Relaxed structures: amorphous SiO2/HfO2 with an oxide layer of 50% Pb and 50% Zr

Each slab has the added oxide between SiO2 below and HfO2 above. Learned potentials melted, quenched and relaxed it. DFT then relaxed only its middle, for up to 12 steps.

A slab (Hf24O108Pb4Si24Zr4), relaxed in r2SCAN:
164
Lattice="10.5 0 0 0 10.5 0 0 0 30" pbc="T T F"
O 2.996 5.014 5.442
O 5.366 3.873 5.843
O 5.246 6.572 5.782
Si 4.455 5.193 6.145
O 0.257 4.085 6.406
O 7.318 8.254 6.377
Si 1.819 4.564 6.509
O 7.016 1.911 6.581
O 10.146 8.079 6.731
Si 5.887 7.631 6.867
O 3.101 0.407 6.963
O 2.465 3.141 7.031
Si 5.922 2.995 7.103
O 4.772 8.794 7.12
O 1.563 6.036 7.173
Si 8.675 8.676 7.215
O 8.685 10.321 7.264
O 2.119 8.527 7.549
Si 8.118 1.306 7.615
Si 0.922 7.451 7.612
Si 3.167 1.871 7.711
O 9.255 2.443 7.726
Si 3.418 9.474 7.696
O 4.248 5.209 7.803
O 4.739 2.2 7.859
Si 10.026 3.853 7.86
O 6.521 4.073 8.194
O 6.17 6.789 8.241
O 9.201 5.213 8.26
O 8.483 7.932 8.641
Si 5.619 5.339 8.713
O 7.323 1.287 9.03
O 0.644 3.569 9.014
O 0.328 7.123 9.105
O 2.486 1.594 9.166
Si 9.276 6.598 9.159
O 3.622 9.763 9.299
Si 2.832 0.378 10.166
O 9.339 0.414 10.245
O 5.563 5.231 10.306
Si 7.72 0.456 10.367
Si 0.892 3.626 10.603
O 7.163 9.431 10.553
O 8.795 6.495 10.708
O 1.408 10.302 10.669
O 2.434 3.986 10.942
Si 0.108 0.582 11.218
O 0.083 4.881 11.212
O 0.448 2.195 11.325
O 3.699 0.957 11.387
O 7.192 1.252 11.685
O 6.044 7.279 11.832
Si 5.652 5.693 11.87
Si 9.814 6.113 11.941
Si 6.864 8.645 11.961
O 4.114 5.474 12.403
O 0.052 7.567 12.44
Si 2.878 4.416 12.458
O 10.198 10.326 12.594
O 8.227 8.531 12.849
O 5.928 9.675 12.811
Si 3.611 1.442 12.937
O 6.596 4.91 12.887
Si 6.425 0.705 13.012
O 3.111 2.967 13.173
Si 9.777 8.863 13.225
O 1.746 5.118 13.341
O 9.199 5.56 13.277
O 5.145 1.555 13.436
O 2.64 0.426 13.718
Pb 2.19 7.233 13.854
O 7.436 0.751 14.261
Pb 0.446 2.808 14.362
Zr 7.801 4.991 14.563
O 10.191 8.986 14.777
O 8.512 3.063 14.88
Si 7.704 1.783 15.48
Zr 2.516 10.474 15.695
O 6.591 5.885 15.805
O 1.774 6.504 15.884
O 3.706 8.722 15.896
O 9.132 5.943 15.96
O 0.762 1.088 16.065
O 3.687 1.428 16.166
O 6.444 2.336 16.323
O 0.739 3.747 16.319
O 7.995 8.626 16.504
O 8.463 0.871 16.598
Pb 5.757 9.619 16.601
Hf 9.785 9.697 16.762
O 1.41 9.268 17.042
Zr 0.309 5.598 17.095
Hf 7.633 6.844 17.23
Zr 3.351 6.923 17.193
Hf 4.302 2.908 17.443
O 3.719 4.937 17.378
O 5.511 7.447 17.683
Hf 0.721 2.347 17.855
O 9.184 2.847 18.221
Hf 7.304 1.956 18.32
O 9.895 8.336 18.331
O 5.971 3.687 18.435
O 1.552 6.745 18.411
O 0.067 0.432 18.497
O 5.231 1.133 18.452
O 2.704 2.495 18.534
O 9.117 5.881 18.456
O 0.656 4.238 18.778
O 3.447 8.054 18.984
Hf 1.417 8.916 18.991
O 7.854 0.288 19.249
O 7.316 7.772 19.338
O 2.457 10.416 19.745
Hf 5.319 7.74 19.76
Hf 9.368 4.131 19.985
Pb 2.308 5.091 20.039
Hf 9.098 7.31 20.067
Hf 9.479 0.609 20.222
Hf 4.178 0.719 20.156
O 7.727 2.792 20.213
Hf 6.232 4.173 20.336
O 7.826 5.431 20.463
O 5.155 5.921 20.606
O 10.322 9.232 20.639
O 5.203 9.543 20.644
O 10.403 2.381 20.668
O 10.465 5.868 20.731
O 5.031 2.496 20.774
O 9.089 0.652 22.345
O 9.09 4.13 22.346
O 9.103 7.641 22.341
O 3.838 0.652 22.356
O 3.839 4.131 22.354
O 3.852 7.641 22.351
O 1.13 7.639 22.542
O 6.378 7.64 22.539
O 1.119 0.643 22.552
O 6.367 0.642 22.551
O 1.12 4.136 22.552
O 6.368 4.136 22.551
Hf 0.003 2.389 22.835
Hf 5.251 2.39 22.842
Hf 0.016 5.887 22.828
Hf 5.263 5.889 22.833
Hf 0.015 9.389 22.827
Hf 5.263 9.39 22.835
Hf 2.593 0.64 23.943
Hf 7.846 0.641 23.934
Hf 2.595 4.136 23.942
Hf 7.846 4.136 23.935
Hf 2.601 7.638 23.936
Hf 7.853 7.639 23.927
O 3.889 2.391 24.323
O 9.14 2.39 24.314
O 3.897 5.888 24.306
O 9.147 5.888 24.297
O 3.897 9.392 24.307
O 9.148 9.392 24.296
O 1.445 2.389 24.365
O 6.698 2.39 24.363
O 1.456 5.892 24.359
O 6.708 5.894 24.355
O 1.455 9.386 24.358
O 6.709 9.387 24.357

A slab (Hf24O108Pb4Si24Zr4), relaxed in r2SCAN:
164
Lattice="10.5 0 0 0 10.5 0 0 0 30" pbc="T T F"
O 10.183 8.895 5.463
O 0.717 1.18 5.687
O 9.416 6.224 5.735
O 10.373 3.712 5.812
O 7.665 4.291 6.084
O 4.187 0.811 6.181
O 5.076 3.48 6.226
Si 9.2 7.764 6.229
Si 0.645 10.102 6.159
O 7.568 8.087 6.283
O 2.205 9.547 6.314
O 2.51 2.918 6.363
Si 9.216 4.729 6.388
Si 0.905 2.618 6.489
O 4.89 8.663 6.636
Si 3.995 2.358 6.755
Si 6.223 4.49 6.832
O 5.842 6.102 6.794
Si 3.746 9.859 6.855
Si 6.169 7.696 7.092
O 10.27 10.38 7.492
O 9.73 7.758 7.764
O 9.373 4.705 8.018
O 0.59 2.769 8.109
O 4.166 2.169 8.376
O 6.368 3.982 8.36
Si 9.988 9.17 8.506
O 3.679 10.112 8.475
O 6.127 0.39 8.657
O 6.428 7.874 8.716
Si 10.389 3.931 9.031
Si 4.596 0.791 9.138
O 0.977 9.071 9.126
O 8.571 9.499 9.183
O 1.034 4.961 9.471
Si 7.32 10.331 9.759
Si 6.27 4.611 9.927
O 9.714 3.1 10.231
Si 6.102 7.779 10.26
O 6.489 6.187 10.405
O 7.832 1.172 10.504
O 4.388 0.485 10.725
O 4.855 4.255 10.662
O 4.587 8.145 10.694
Si 1.064 8.684 10.737
O 7.329 3.768 10.767
O 6.802 9.174 10.827
Si 1.415 5.612 10.89
O 0.81 7.096 10.89
Si 8.402 2.604 11.015
O 2.979 5.911 11.138
O 2.437 9.264 11.375
Si 4.036 9.493 11.433
O 10.353 9.279 11.634
Si 4.133 5.078 11.899
O 0.936 4.519 11.978
O 8.572 2.497 12.604
O 3.365 3.891 12.772
Pb 5.24 2.192 12.853
O 4.992 5.945 12.907
O 4.596 9.662 12.921
Si 1.759 3.985 13.301
Si 10.179 9.005 13.26
O 0.024 7.462 13.702
O 8.692 9.417 13.702
O 1.408 2.501 13.771
O 0.847 9.915 13.94
Si 8.338 3.122 14.091
Pb 2.435 7.452 14.101
O 8.977 4.589 14.234
O 3.935 1.182 14.254
O 1.56 5.194 14.343
O 6.723 3.1 14.489
Si 4.73 10.009 14.582
Hf 1.957 0.81 14.751
O 5.673 8.514 14.886
O 8.943 2.05 15.144
Pb 5.76 6.16 15.057
O 6.037 0.358 15.236
Zr 10.111 5.943 15.23
Zr 7.654 8.981 15.326
O 3.307 9.665 15.365
O 8.456 7.135 15.623
O 3.766 6.79 16.224
O 1.141 7.086 16.22
O 1.069 1.305 16.393
Hf 6.493 2.12 16.414
O 0.157 4.306 16.559
O 8.267 10.167 16.715
Hf 9.977 2.436 16.788
O 5.111 3.353 17.014
Si 2.471 7.106 17.107
O 7.886 3.282 17.203
Pb 4.511 9.735 17.962
O 2.407 8.423 18.092
O 6.488 0.987 18.253
O 6.588 8.447 18.264
O 2.6 5.989 18.355
O 9.872 0.849 18.472
O 2.642 3.448 18.528
Zr 4.405 4.529 18.521
O 6.28 5.586 18.524
O 2.6 0.597 18.643
O 9.707 5.907 18.616
O 9.795 8.734 18.575
O 9.83 3.371 18.705
Hf 8.052 9.799 18.68
Hf 8.096 4.627 18.815
Zr 0.96 4.556 18.922
Hf 0.962 9.914 18.892
O 4.739 3.102 19.867
Hf 6.282 7.214 19.927
O 4.499 8.293 19.937
Hf 2.828 1.965 20.029
Hf 6.231 1.75 20.123
O 7.811 3.102 20.11
Hf 2.812 7.263 20.13
Hf 9.738 7.311 20.089
Hf 9.736 1.967 20.161
O 7.982 8.344 20.316
O 1.096 8.412 20.314
O 1.036 3.077 20.392
O 4.361 5.774 20.413
O 8.018 0.543 20.476
O 1.045 5.841 20.516
O 7.991 5.832 20.527
O 0.883 0.556 20.568
O 4.525 0.667 20.561
O 2.744 1.722 22.193
O 6.244 1.72 22.193
O 9.75 1.724 22.195
O 2.743 6.972 22.191
O 6.247 6.969 22.189
O 9.755 6.974 22.192
O 2.741 4.444 22.39
O 6.243 4.442 22.386
O 9.745 4.445 22.386
O 2.745 9.695 22.393
O 6.244 9.692 22.387
O 9.746 9.695 22.392
Hf 0.996 0.31 22.679
Hf 4.494 0.308 22.678
Hf 7.994 0.307 22.678
Hf 0.993 5.562 22.675
Hf 4.492 5.557 22.672
Hf 7.993 5.557 22.674
Hf 2.74 2.972 23.778
Hf 6.241 2.971 23.778
Hf 9.744 2.974 23.779
Hf 2.745 8.221 23.778
Hf 6.244 8.218 23.776
Hf 9.747 8.223 23.78
O 7.99 1.675 24.149
O 4.495 6.923 24.145
O 7.995 6.925 24.145
O 0.994 1.68 24.151
O 4.492 1.675 24.151
O 0.99 4.122 24.205
O 4.493 4.117 24.199
O 7.992 4.118 24.201
O 0.994 6.928 24.152
O 0.996 9.37 24.208
O 4.496 9.365 24.203
O 7.993 9.367 24.204

A slab (Hf24O108Pb4Si24Zr4), relaxed in r2SCAN:
164
Lattice="10.5 0 0 0 10.5 0 0 0 29" pbc="T T F"
O 1.71 0.561 5.063
O 2.025 3.406 5.19
O 9.518 6.581 5.442
O 8.828 3.955 5.501
O 2.77 6.049 5.452
O 10.242 9.147 5.536
O 4.935 7.755 5.565
O 2.35 8.626 5.57
Si 1.447 2 5.783
O 10.325 1.927 5.906
Si 1.227 9.735 5.906
O 7.623 1.511 6.011
Si 3.375 7.465 6.021
O 7.717 8.217 6.117
Si 2.111 4.739 6.166
Si 9.323 7.994 6.224
Si 8.882 2.516 6.278
Si 9.522 5.212 6.285
Si 6.15 8.318 6.537
O 5.924 9.937 6.629
O 0.576 4.932 6.665
Si 6.875 0.625 7.177
O 2.175 1.933 7.241
O 3.033 4.495 7.462
O 1.116 10.161 7.495
O 3.365 7.484 7.646
O 8.635 5.38 7.652
O 9.944 7.774 7.731
O 8.842 2.826 7.876
O 5.944 7.46 7.917
O 8.086 10.448 8.022
O 5.98 1.523 8.169
Si 1.67 0.915 8.393
Si 8.258 4.146 8.628
Si 4.543 7.228 8.735
O 6.67 3.954 8.851
Si 3.368 4.402 9.03
O 2.906 0.324 9.244
Si 10.349 7.993 9.25
Si 5.794 2.685 9.298
O 4.251 3.083 9.255
O 0.76 1.772 9.446
O 4.246 5.75 9.378
Si 8.243 10.061 9.643
O 1.413 7.894 9.7
O 9.727 9.419 9.652
O 4.434 8.341 9.864
O 6.842 9.266 9.932
O 2.078 4.076 9.99
O 8.969 4.295 10.052
O 9.577 6.929 10.193
Si 1.372 2.734 10.641
Si 3.108 0.324 10.846
O 6.202 2.427 10.836
Si 5.491 9.133 10.806
O 4.711 0.056 11.109
O 8.372 0.363 11.068
Si 1.954 8.002 11.255
O 2.479 1.747 11.397
O 2.34 9.567 11.52
Si 9.312 4.145 11.616
O 0.209 3.271 11.652
O 3.023 6.894 11.705
Si 9.652 7.143 11.802
O 5.71 4.794 12.146
O 5.658 8.225 12.127
Si 6.415 3.309 12.217
O 0.624 7.763 12.187
O 8.625 8.313 12.227
O 8.062 3.473 12.384
O 9.518 5.611 12.356
Si 8.646 9.994 12.47
Zr 4.742 6.512 12.644
O 10.096 10.344 13.084
O 5.865 2.502 13.484
O 7.452 10.217 13.508
Pb 5.332 0.315 13.958
O 2.564 8.589 14.172
Zr 0.715 9.188 14.316
O 4.494 6.685 14.527
O 10.366 7.493 14.739
Pb 3.538 3.276 15.442
Pb 7.491 8.667 15.52
Pb 7.333 3.062 15.582
O 1.828 4.684 15.73
Zr 0.06 5.693 15.703
O 8.885 4.744 15.84
O 6.335 0.12 15.935
Zr 3.362 7.764 15.851
O 5.436 4.313 15.957
O 1.422 9.754 16.212
O 9.387 9.677 16.259
O 4.491 9.061 16.66
O 1.562 6.946 16.791
O 9.495 6.921 17.147
Hf 0.237 8.407 17.347
O 3.856 6.479 17.644
O 3.575 3.827 17.698
O 6.86 6.542 17.731
O 3.658 1.101 17.777
O 7.145 1.449 17.833
O 0.136 1.636 17.755
O 7.188 3.995 17.835
O 0.136 4.658 17.895
Hf 5.411 5.056 17.861
Hf 5.536 10.464 17.865
Hf 8.902 0.34 17.954
Hf 1.787 0.285 18.054
Hf 2.079 5.192 18.064
Hf 8.67 5.348 18.152
O 7.468 9.373 18.252
O 2.276 8.926 18.539
O 10.387 9.718 18.75
O 5.188 9.001 19.268
Hf 3.688 2.53 19.372
Hf 7.112 2.67 19.436
Hf 0.098 2.852 19.421
Hf 3.617 7.702 19.388
Hf 6.925 7.738 19.369
O 1.921 3.712 19.533
O 5.325 3.772 19.493
O 8.873 3.848 19.63
O 2.094 6.364 19.708
O 1.893 1.222 19.815
O 5.391 1.232 19.757
O 8.851 1.301 19.799
O 5.326 6.458 19.827
O 8.576 6.566 19.758
O 0.087 2.412 21.475
O 3.593 2.409 21.48
O 7.093 2.416 21.486
O 0.092 7.658 21.471
O 3.602 7.657 21.476
O 7.108 7.664 21.48
O 0.097 5.13 21.672
O 3.598 5.13 21.676
O 7.097 5.136 21.683
O 0.095 10.385 21.665
O 3.6 10.382 21.668
O 7.098 10.385 21.675
Hf 1.846 0.997 21.954
Hf 5.348 1 21.966
Hf 8.846 1.004 21.96
Hf 1.847 6.243 21.958
Hf 5.348 6.248 21.965
Hf 8.85 6.251 21.962
Hf 0.094 3.66 23.064
Hf 3.594 3.659 23.068
Hf 7.095 3.666 23.072
Hf 0.098 8.912 23.054
Hf 3.599 8.911 23.058
Hf 7.103 8.913 23.064
O 1.838 2.363 23.429
O 5.341 2.366 23.442
O 8.846 2.37 23.438
O 1.848 7.615 23.424
O 5.353 7.616 23.435
O 8.858 7.62 23.437
O 1.845 4.806 23.492
O 5.342 4.809 23.496
O 8.847 4.814 23.493
O 1.849 10.057 23.479
O 5.348 10.057 23.488
O 8.851 10.063 23.486

A slab (Hf24O108Pb4Si24Zr4), relaxed in r2SCAN:
164
Lattice="10.5 0 0 0 10.5 0 0 0 30" pbc="T T F"
O 8.546 9.016 5.489
O 9.991 1.163 5.686
O 8.214 6.169 5.719
O 1.482 3.083 6.115
O 9.409 3.753 6.132
Si 9.007 10.452 6.241
O 6.736 4.058 6.315
Si 7.879 7.685 6.253
O 2.165 5.665 6.398
O 6.249 7.796 6.408
O 7.59 0.715 6.458
Si 10.462 2.546 6.476
Si 8.198 4.75 6.562
O 4.088 3.887 6.735
O 3.49 7.952 6.702
Si 2.477 4.132 6.883
O 5.176 10.099 6.924
Si 4.969 8.501 7.146
Si 2.273 7.023 7.296
O 0.841 7.789 7.346
Si 5.566 3.624 7.364
Si 6.334 0.602 7.476
O 9.816 9.944 7.566
O 5.664 2.043 7.676
O 8.616 7.689 7.691
O 10.492 2.224 8.058
Si 10.016 8.405 8.067
O 8.33 4.993 8.179
O 2.137 4.033 8.468
O 4.992 8.235 8.735
O 6.987 0.029 8.841
O 5.89 4.426 8.762
O 2.608 6.528 8.821
Si 1.061 2.971 9.158
Si 7.31 4.896 9.443
O 10.094 8.411 9.703
O 3.3 10.129 9.675
O 1.958 1.88 9.967
Si 4.416 8.976 10.058
O 0.262 3.907 10.219
Si 6.94 0.023 10.446
O 7.771 3.671 10.413
O 7.156 6.191 10.368
Si 2.985 6.459 10.372
Si 2.239 0.424 10.637
O 4.15 5.408 10.741
O 3.531 7.898 10.892
O 5.72 9.517 10.854
O 8.465 10.191 10.895
O 0.736 10.358 10.864
O 6.465 1.454 11.004
Si 9.91 9.417 10.99
O 1.644 6.05 11.177
Si 0.354 5.089 11.326
O 9.583 6.066 11.293
Si 7.001 2.857 11.597
Si 8.023 6.297 11.746
O 3.001 0.394 12.09
O 5.706 3.735 12.078
Si 4.556 4.847 12.205
O 7.614 7.707 12.39
O 9.922 8.896 12.535
O 3.235 4.083 12.738
O 8.007 2.495 12.808
O 0.5 4.367 12.809
O 7.811 5.207 12.891
O 4.952 6.149 13.164
O 4.584 8.911 13.282
Si 3.339 9.979 13.408
Si 1.917 4.177 13.664
O 2.054 9.04 13.71
Si 4.993 7.528 14.031
Zr 8.599 8.381 13.982
Pb 0.133 0.805 14.238
Hf 8.431 3.852 14.217
O 1.773 2.803 14.489
O 3.636 0.496 14.637
O 2.118 5.498 14.589
O 6.371 7.877 14.891
O 8.533 10.134 14.86
O 10.177 7.585 15.068
Hf 1.739 7.663 15.108
O 9.678 2.671 15.328
O 3.919 7.323 15.321
O 7.024 3.47 15.525
O 8.709 5.512 15.466
O 4.111 3.527 15.824
Zr 3.012 1.89 15.934
Pb 7.33 0.809 16.389
Zr 3.344 5.182 16.448
O 1.121 1.081 16.52
O 1.602 9.01 16.462
O 5.42 5.797 16.811
O 1.396 6.343 16.812
Hf 9.91 6.51 16.837
Hf 7.247 4.919 16.851
Zr 5.649 7.836 16.928
Hf 0.01 2.648 17.152
O 1.853 3.589 17.337
O 7.722 6.918 17.381
O 3.499 0.905 17.707
O 9.574 4.635 17.653
O 6.889 9.309 17.724
O 3.997 8.546 17.846
O 9.014 1.388 17.884
Hf 2.131 9.928 18.076
O 3.632 4.943 18.407
O 9.769 7.843 18.49
O 7.331 4.207 18.683
Hf 7.758 8.113 19.129
O 0.698 0.111 19.29
O 0.218 2.945 19.328
O 5.831 7.391 19.309
O 1.857 8.169 19.266
Hf 2.049 4.179 19.364
Pb 4.727 1.229 19.666
Hf 9.143 4.383 19.71
Hf 9.555 0.981 19.803
O 0.53 5.554 19.825
Hf 3.88 7.944 19.801
Pb 5.436 4.961 19.876
Hf 0.286 7.453 20.133
O 3.108 2.808 20.317
O 8.503 6.355 20.318
O 8.453 9.73 20.254
O 3.484 9.855 20.262
O 8.428 2.643 20.451
O 3.118 6.186 20.454
O 4.466 0.965 22.003
O 9.718 0.967 22.011
O 4.465 4.469 22.004
O 9.715 4.47 22.011
O 4.467 7.968 22.003
O 9.718 7.966 22.01
O 1.938 0.972 22.202
O 7.19 0.974 22.202
O 1.937 4.472 22.2
O 7.19 4.473 22.203
O 1.939 7.971 22.201
O 7.191 7.973 22.204
Hf 3.053 2.723 22.487
Hf 8.305 2.723 22.494
Hf 3.054 6.222 22.488
Hf 8.305 6.223 22.496
Hf 3.055 9.722 22.488
Hf 8.306 9.723 22.495
Hf 0.47 0.971 23.595
Hf 5.717 0.971 23.588
Hf 0.47 4.471 23.594
Hf 5.718 4.472 23.588
Hf 0.47 7.971 23.593
Hf 5.718 7.972 23.589
O 1.616 2.723 24.015
O 4.423 2.72 23.958
O 6.864 2.722 24.016
O 9.674 2.723 23.967
O 1.618 6.221 24.014
O 4.425 6.223 23.959
O 6.865 6.221 24.017
O 9.675 6.223 23.97
O 1.617 9.723 24.014
O 4.425 9.72 23.961
O 6.864 9.724 24.015
O 9.676 9.719 23.968

A slab (Hf24O108Pb4Si24Zr4), relaxed in r2SCAN:
164
Lattice="10.5 0 0 0 10.5 0 0 0 30" pbc="T T F"
O 1.194 2.421 5.436
O 9.444 0.815 5.796
O 1.853 4.984 5.819
O 3.773 2.955 5.862
O 1.628 7.661 5.914
O 3.962 6.274 6.14
O 5.391 8.342 6.07
O 7.312 9.922 6.095
O 5.031 0.62 6.21
Si 2.246 3.444 6.154
O 1.341 10.381 6.215
Si 0.433 1.247 6.258
O 9.752 8.802 6.385
Si 2.404 6.354 6.509
O 6.418 5.698 6.641
Si 8.786 10.09 6.648
Si 0.856 8.887 6.653
Si 5.823 9.786 6.684
Si 4.861 2.137 6.769
O 6.269 3.005 6.781
Si 5.295 6.881 6.784
Si 6.443 4.4 7.633
O 0.125 1.775 7.762
O 2.088 3.343 7.753
O 2.34 6.485 8.138
O 4.353 1.982 8.32
O 1.108 8.76 8.25
O 5.719 9.681 8.313
O 8.699 10.322 8.263
O 5.27 7.155 8.386
O 5.158 4.375 8.629
Si 0.986 2.712 8.742
O 7.704 4.504 8.664
Si 1.553 7.498 9.152
Si 5.941 8.342 9.241
O 0.121 3.906 9.389
Si 4.427 3.188 9.465
O 7.537 8.258 9.549
Si 8.378 9.678 9.701
O 1.508 1.652 9.843
O 0.399 6.592 9.793
O 3.096 3.868 10.161
Si 7.69 4.719 10.285
Si 0.127 5.134 10.42
O 2.473 8.03 10.373
O 5.039 8.612 10.53
O 7.399 0.102 10.61
O 9.697 9.359 10.573
O 5.152 2.631 10.803
O 6.652 5.814 10.813
O 9.11 5.274 10.915
O 7.596 3.257 10.989
Si 3.579 8.924 11.137
O 3.157 10.494 11.061
Si 1.943 1.05 11.266
O 1.121 4.734 11.627
Si 2.538 3.912 11.707
Si 6.324 2.875 11.92
O 0.756 0.322 12.079
Si 7.263 0.092 12.239
O 2.355 2.345 12.179
Si 10.087 9.676 12.151
Pb 7.744 6.968 12.345
O 6.57 1.461 12.686
O 3.776 8.522 12.697
O 3.363 4.711 12.807
O 6.395 9.309 12.751
O 8.766 10.403 12.811
O 10.471 8.373 12.94
O 6.083 4.001 13.029
O 5.783 7.008 13.638
Si 5.173 8.529 13.574
Zr 4.782 5.135 14.113
Pb 1.242 6.891 14.236
Pb 1.961 0.762 14.854
O 4.88 9.366 14.894
O 3.734 6.559 15.205
O 10.268 5.455 15.278
O 1.747 2.85 15.623
O 10.393 0.616 15.737
O 4.7 3.952 15.671
O 0.308 8.038 16.132
Pb 9.955 3.114 16.225
O 3.573 1.078 16.623
Hf 3.296 3.121 16.784
Hf 9.522 6.411 16.787
Zr 9.818 9.623 16.81
Zr 4.859 10.023 16.773
O 6.477 0.627 16.883
O 8.328 8.079 16.896
O 8.035 5.088 16.993
Zr 3.873 6.811 17.135
O 2.569 5.087 17.285
O 5.584 8.034 17.314
O 3.043 8.713 17.355
O 8.265 2.789 18.421
O 5.146 5.664 18.408
O 8.418 10.158 18.387
O 0.324 3.388 18.477
Hf 7.172 8.406 18.542
O 0.438 9.83 18.492
Hf 7.08 4.583 18.646
O 0.017 6.275 18.565
Hf 6.989 1.258 18.734
O 5.702 2.907 18.678
O 2.956 2.958 18.84
O 5.715 9.986 19
Hf 1.704 4.745 19.091
Hf 2.017 8.764 19.138
O 7.55 6.547 19.16
O 2.864 6.906 19.246
O 3.292 9.924 20.012
Hf 9.65 2.89 20.09
Hf 4.408 3.066 20.212
O 8.458 4.588 20.225
Hf 4.531 6.271 20.244
Hf 9.664 10.114 20.197
Hf 9.37 6.456 20.262
O 8.531 8.397 20.279
O 8.328 1.189 20.384
O 3.228 4.743 20.536
Si 4.839 9.938 20.478
O 0.635 8.28 20.644
O 5.367 1.088 20.688
O 0.399 1.242 20.679
O 5.763 4.642 20.678
O 0.429 4.759 20.722
O 5.405 8.299 20.672
O 4.554 2.961 22.327
O 9.805 2.962 22.325
O 4.553 6.464 22.326
O 9.803 6.464 22.324
O 4.553 9.962 22.324
O 9.804 9.964 22.324
O 1.833 2.955 22.522
O 7.082 2.957 22.522
O 1.832 6.454 22.521
O 7.082 6.455 22.523
O 1.832 9.955 22.521
O 7.082 9.955 22.521
Hf 0.719 1.205 22.81
Hf 5.969 1.205 22.809
Hf 0.719 4.705 22.809
Hf 5.969 4.707 22.811
Hf 0.72 8.206 22.808
Hf 5.969 8.205 22.81
Hf 3.305 2.954 23.911
Hf 8.556 2.956 23.911
Hf 3.304 6.455 23.91
Hf 8.556 6.455 23.909
Hf 3.305 9.954 23.909
Hf 8.555 9.955 23.91
O 2.16 1.204 24.335
O 4.601 1.207 24.282
O 7.41 1.205 24.334
O 9.851 1.21 24.283
O 2.159 4.704 24.336
O 4.6 4.709 24.282
O 7.41 4.705 24.338
O 9.851 4.711 24.28
O 2.16 8.204 24.334
O 4.6 8.21 24.283
O 7.41 8.205 24.335
O 9.851 8.21 24.28

A slab (Hf24O108Pb4Si24Zr4), relaxed in r2SCAN:
164
Lattice="10.5 0 0 0 10.5 0 0 0 29" pbc="T T F"
O 4.05 3.231 5.001
O 6.595 4.036 5.074
O 1.349 4.02 5.254
O 7.47 6.649 5.264
O 6.12 1.372 5.411
O 5.039 7.69 5.419
O 3.249 5.728 5.484
Si 5.555 2.891 5.586
O 6.96 9.418 5.621
Si 2.902 4.169 5.734
O 9.084 4.483 5.673
Si 7.578 5.099 5.838
Si 6.583 7.89 5.901
O 8.576 0.774 6.093
Si 0.034 3.964 6.238
Si 3.808 7.034 6.248
Si 7.029 0.372 6.347
O 2.605 8.134 6.358
O 0.008 2.388 6.626
O 0.534 10.145 6.59
Si 9.966 0.881 6.903
O 5.448 2.96 7.192
Si 1.488 8.949 7.244
O 2.979 3.756 7.325
O 0.316 5.029 7.43
O 6.995 5.216 7.373
O 6.71 7.757 7.525
O 4.504 6.445 7.622
O 0.514 7.755 7.8
O 6.599 0.377 7.971
Si 4.164 3.02 8.149
Si 6.077 6.374 8.092
O 2.411 9.719 8.329
O 9.461 0.794 8.432
Si 0.559 6.25 8.441
O 3.743 1.508 8.558
O 2.021 6.063 9.103
Si 2.635 0.555 9.213
O 1.316 1.51 9.273
O 4.505 3.834 9.505
Si 6.881 10.402 9.529
O 9.918 6.077 9.577
Si 10.395 0.945 9.743
O 6.027 6.055 9.659
O 8.087 9.305 9.703
O 5.623 9.745 10.337
O 0.064 9.915 10.268
O 7.242 1.232 10.494
Si 5.035 5.041 10.46
Si 2.344 6.52 10.62
O 2.318 8.12 10.664
O 2.942 0.164 10.754
O 9.717 1.844 10.906
Si 9.222 9.197 10.875
O 3.762 5.899 11.038
Si 10.059 6.264 11.183
O 9.611 7.787 11.462
O 1.13 6.007 11.572
Si 8.399 1.243 11.673
Si 2.648 9.336 11.669
O 5.729 4.456 11.768
Si 5.604 9.274 11.947
O 9.15 5.283 12.048
O 8.727 10.196 12.063
Pb 5.055 2.193 12.264
O 6.468 7.969 12.253
O 4.045 8.942 12.378
O 1.513 9.587 12.768
O 5.966 0.059 12.892
O 8.077 2.058 13.026
Pb 5.666 6.242 13.397
Si 8.914 5.372 13.67
O 7.434 4.712 13.902
O 8.796 6.916 14.159
O 4.864 3.051 14.379
O 10.16 4.677 14.432
O 9.711 0.713 14.602
Si 8.445 1.67 14.624
Zr 0.943 10.214 14.57
Pb 2.393 3.082 14.78
O 2.443 0.849 14.986
Pb 5.65 10.054 15.23
O 6.986 1.312 15.278
Hf 6.481 3.582 15.356
O 8.619 2.999 15.547
O 0.432 8.673 15.683
Zr 9.127 7.808 15.922
O 6.182 5.432 16.109
O 7.464 8.928 16.169
O 1.558 5.301 16.274
Zr 10.244 4.281 16.431
O 1.012 2.629 16.666
O 8.914 5.874 16.78
O 6.218 3.321 17.387
Hf 7.14 5.343 17.799
O 6.054 0.273 17.989
Hf 2.292 5.6 18.048
O 9.133 8.129 17.976
O 0.863 0.086 18.111
O 3.325 0.226 18.13
O 8.625 3.649 18.09
O 3.247 3.669 18.066
O 3.56 7.352 18.097
O 8.603 0.368 18.153
Hf 1.991 1.848 18.276
O 6.534 7.227 18.286
Hf 7.322 9.131 18.313
Zr 7.283 1.919 18.41
O 0.627 4.592 18.625
O 1.058 7.147 18.607
Hf 2.042 8.975 18.635
O 5.818 5.208 19.447
Hf 4.684 0.262 19.62
Hf 9.957 0.274 19.634
O 0.527 2.074 19.649
Hf 4.883 7.175 19.6
Hf 4.485 3.703 19.676
Hf 9.763 3.746 19.729
Hf 9.864 7.439 19.674
O 5.782 2.079 19.791
O 5.786 9.032 19.794
O 8.822 5.622 20.048
O 3.234 1.984 20.107
O 3.327 5.503 20.085
O 0.591 9.087 20.077
O 8.509 9.069 20.145
O 8.512 2.028 20.15
O 3.304 9.061 20.159
O 4.464 0.294 21.794
O 9.713 0.295 21.787
O 4.462 3.79 21.795
O 9.711 3.792 21.789
O 4.459 7.289 21.788
O 9.709 7.29 21.783
O 1.934 0.294 21.988
O 7.181 0.29 21.985
O 1.932 3.791 21.989
O 7.181 3.789 21.987
O 1.928 7.292 21.977
O 7.179 7.29 21.977
Hf 3.048 2.043 22.279
Hf 8.297 2.04 22.272
Hf 3.045 5.543 22.272
Hf 8.295 5.541 22.266
Hf 3.045 9.04 22.27
Hf 8.295 9.04 22.264
Hf 0.459 0.29 23.375
Hf 5.71 0.288 23.379
Hf 0.456 3.791 23.378
Hf 5.709 3.789 23.38
Hf 0.456 7.291 23.369
Hf 5.708 7.288 23.372
O 9.66 2.043 23.749
O 4.41 5.544 23.75
O 9.658 5.546 23.745
O 4.412 9.039 23.744
O 9.661 9.042 23.74
O 1.602 2.042 23.802
O 4.411 2.044 23.758
O 6.854 2.038 23.798
O 1.601 5.544 23.796
O 6.853 5.542 23.794
O 1.603 9.038 23.794
O 6.855 9.037 23.794
